Relaxed structures from a DFT study of the etch step *AlF + *F → AlF2(g) (the Al is an adatom, and takes F from the terrace) on RuAl(110) with 4.0 F per nm² on its terrace

They can include metastable forms and reference structures, such as a clean host or a free molecule. Learned potentials proposed many of the starting structures, and made any amorphous part.

A slab (Al33F5Ru32, net moment 1 μB), relaxed in r2SCAN+rVV10 with the first 32 atoms held:
70
Lattice="11.9071 0 0 -5.9535 8.4196 0 0 0 22.5" pbc="T T F"
Al 1.488 0 6
Al 4.465 0 6
Al 7.442 0 6
Al 10.419 0 6
Ru 0 2.105 6
Ru 2.977 2.105 6
Ru 5.954 2.105 6
Ru 8.93 2.105 6
Al -1.488 4.21 6
Al 1.488 4.21 6
Al 4.465 4.21 6
Al 7.442 4.21 6
Ru -2.977 6.315 6
Ru 0 6.315 6
Ru 2.977 6.315 6
Ru 5.954 6.315 6
Ru 0 0 8.105
Ru 2.977 0 8.105
Ru 5.954 0 8.105
Ru 8.93 0 8.105
Al -1.488 2.105 8.105
Al 1.488 2.105 8.105
Al 4.465 2.105 8.105
Al 7.442 2.105 8.105
Ru -2.977 4.21 8.105
Ru 0 4.21 8.105
Ru 2.977 4.21 8.105
Ru 5.954 4.21 8.105
Al -4.465 6.315 8.105
Al -1.488 6.315 8.105
Al 1.488 6.315 8.105
Al 4.465 6.315 8.105
Al 7.519 0 10.133
Al -1.491 4.197 10.135
Al 1.461 4.172 10.136
Al -1.483 8.334 10.081
Al -4.534 8.382 10.142
Al 10.406 0.001 10.217
Ru 0.004 2.096 10.189
Ru 8.929 2.114 10.179
Al 4.493 4.208 10.179
Al 7.444 4.196 10.162
Ru 2.947 6.311 10.246
Ru 5.951 6.313 10.19
Ru 3.001 2.035 10.298
Ru 5.921 2.052 10.283
Ru -2.976 6.307 10.261
Ru 0.044 6.313 10.339
Ru 5.976 0.195 12.109
Ru 2.982 0.258 12.111
Al 10.395 2.033 12.241
Ru -2.925 4.195 12.234
Ru -0.091 4.171 12.22
Ru 2.945 4.221 12.202
Ru 8.835 0.052 12.299
Al 7.515 2.235 12.286
Ru 6.015 4.333 12.293
Al 4.457 6.352 12.263
Ru -5.914 8.398 12.294
Al 1.363 2.192 12.359
Al -4.396 6.39 12.374
Al -1.51 6.487 12.415
Al 4.528 2.239 12.668
Al 1.477 6.197 12.683
F -0.223 6.1 13.701
F -2.889 6.219 13.659
F 2.104 7.213 13.969
Al 4.205 4.354 14.282
F 4.538 2.599 14.535
F 4.301 5.093 15.746
